Relaxed point defects in MgSnZnO4 (P4122)

Each is one defect in a periodic cell, named by the atoms that it adds and removes. Nearby atoms may have rearranged, and its site needn't be the most stable one. Unless it was free, the lattice is the bulk crystal's, which may come from another functional.

Sn in place of one Zn atom (Mg16O64Sn17Zn15, charge +1, atomic moments summing to 0.8 μB), loosely relaxed in r2SCAN:
112
Lattice="6.0982 6.0982 -8.6217 6.0982 -6.0982 -8.6217 -6.0982 6.0982 -8.6217" pbc="T T T"
Mg 4.629 6.069 -23.727
O 6.026 4.574 -23.624
O 4.553 3.191 -21.635
Sn 3.049 4.676 -21.551
O 4.573 6.025 -21.642
O 7.643 3.184 -21.468
Mg 6.069 4.63 -21.538
Zn 4.554 7.623 -20.471
O 2.901 4.554 -19.477
O 6.168 4.56 -19.474
O 2.902 1.544 -19.352
Sn 7.511 3.042 -19.388
O 6.164 1.53 -19.317
O 8.999 1.543 -19.331
O 2.899 7.643 -19.319
Zn 4.563 4.58 -18.321
O 1.542 0.084 -17.316
Sn 3.077 1.421 -17.305
Sn 9.14 1.412 -17.258
O 1.553 2.89 -17.323
O 7.641 2.899 -17.317
O 1.536 6.171 -17.326
O 1.546 9.002 -17.322
O 4.573 0.066 -17.165
O 10.659 0.07 -17.169
Mg 6.107 1.403 -17.243
O 4.565 2.903 -17.171
O 4.565 6.17 -17.161
Mg 0.005 7.512 -17.245
Sn 3.05 7.521 -17.243
Zn 1.525 4.58 -16.18
Zn 1.528 10.661 -16.175
O -0.136 1.523 -15.206
O 3.24 1.528 -15.202
O 6.03 1.534 -15.168
O 9.281 1.543 -15.177
O -0.063 7.633 -15.169
O 3.205 7.644 -15.167
Mg 4.712 -0.019 -15.095
Sn -1.491 3.081 -15.11
Sn 4.716 3.074 -15.103
Mg -1.407 6.108 -15.088
Mg 4.693 6.111 -15.093
Sn -1.417 9.144 -15.092
O 3.197 -1.549 -14.995
O 6.034 -1.535 -15.005
O 9.294 -1.549 -15.008
O -0.077 4.537 -15.011
O 3.195 4.539 -15.003
O 6.041 4.587 -15.006
Sn 1.529 1.527 -14.015
Zn 7.623 1.525 -13.998
Zn 1.536 7.621 -14.018
O 4.583 -2.92 -13.014
O 4.54 -0.077 -13.016
O -1.548 3.193 -13.027
O 4.542 3.194 -13.023
O -1.535 6.028 -13.022
O 4.587 6.039 -13.021
O 7.644 -2.898 -12.858
Sn 3.083 -1.489 -12.912
Mg 6.11 -1.408 -12.937
O 7.643 3.2 -12.857
Sn -3.052 4.685 -12.926
Mg -0.017 4.709 -12.93
Sn 3.076 4.711 -12.923
Mg 6.113 4.693 -12.932
O 1.537 6.025 -12.856
O 1.524 -0.135 -12.816
O 7.636 -0.07 -12.849
O 1.529 3.236 -12.824
Zn -1.519 7.622 -11.872
Zn 4.583 1.525 -11.85
O 6.167 -1.532 -10.863
O -3.198 4.558 -10.853
O 0.067 4.571 -10.86
O 2.905 4.561 -10.855
O 6.17 4.565 -10.861
Sn 7.517 -3.044 -10.786
O 2.9 -1.551 -10.848
Mg 7.512 0.001 -10.776
Sn 7.519 3.05 -10.779
Mg 1.407 6.105 -10.783
O 6.175 -4.565 -10.704
Mg 1.411 -0.015 -10.734
O 0.083 1.539 -10.71
O 6.172 1.533 -10.697
O 2.892 1.552 -10.702
Sn 1.42 3.073 -10.722
Zn 4.58 -1.519 -9.695
Zn -1.534 4.567 -9.701
Zn 4.581 4.566 -9.695
Mg 6.084 -4.69 -8.669
O 1.536 0.077 -8.701
O 1.545 2.9 -8.675
O 1.533 6.161 -8.711
O 4.548 -3.2 -8.554
Mg -0.001 1.407 -8.617
Sn 3.058 1.419 -8.617
O -1.538 2.901 -8.551
O 4.569 0.07 -8.537
O 4.558 2.901 -8.546
Zn 1.524 -1.518 -7.557
Zn 1.534 4.578 -7.537
O -0.062 1.534 -6.551
O 3.205 1.546 -6.545
Sn -1.407 3.045 -6.479
O 3.177 -1.516 -6.391
Zn 1.534 1.528 -5.389
O 1.537 -0.065 -4.228
Zn -1.518 1.524 -3.232
Mg 1.41 -0.002 -2.164
